Relaxed surfaces of CsSc3Te4 (P-3m1)

Miller indices refer to the conventional cell with roughly a = 4.2 Å, c = 15.3 Å. A slab's termination, or an adsorbate's site, needn't be the most stable one. Unless it was free, the lattice is the bulk crystal's, which may come from another functional.

A (0001) slab (2 Cs, 6 Sc and 8 Te atoms), relaxed in PBEsol:
16
Lattice="4.2 0 0 0 7.2746 0 0 0 31.8634" pbc="T T F"
Cs 0 7.21 8.428
Te 0 2.44 10.969
Te 2.1 6.044 11.036
Sc 2.1 3.594 12.544
Sc 0 0.038 12.585
Te 2.1 1.213 14.299
Te 0 4.848 14.26
Sc 2.1 3.657 15.929
Sc 0 7.255 15.934
Te 0 2.424 17.564
Te 2.1 6.064 17.604
Sc 0 0.044 19.32
Sc 2.1 3.599 19.279
Te 0 4.867 20.828
Te 2.1 1.197 20.895
Cs 2.1 3.702 23.436

A (0001) slab with Sc3Te4 beyond the crystal's formula (1 Cs, 6 Sc and 8 Te atoms), relaxed in PBEsol:
15
Lattice="4.2 0 0 -2.1 3.6373 0 0 0 41.7115" pbc="T T F"
Te 0 2.425 8.183
Sc 0 0 9.628
Te 2.1 1.212 11.459
Sc 0 0 13.126
Te 0 2.425 14.775
Sc 0 0 16.465
Te 2.1 1.212 18.044
Cs 0 0 20.856
Te 0 2.425 23.667
Sc 0 0 25.246
Te 2.1 1.212 26.936
Sc 0 0 28.586
Te 0 2.425 30.252
Sc 0 0 32.084
Te 2.1 1.212 33.528
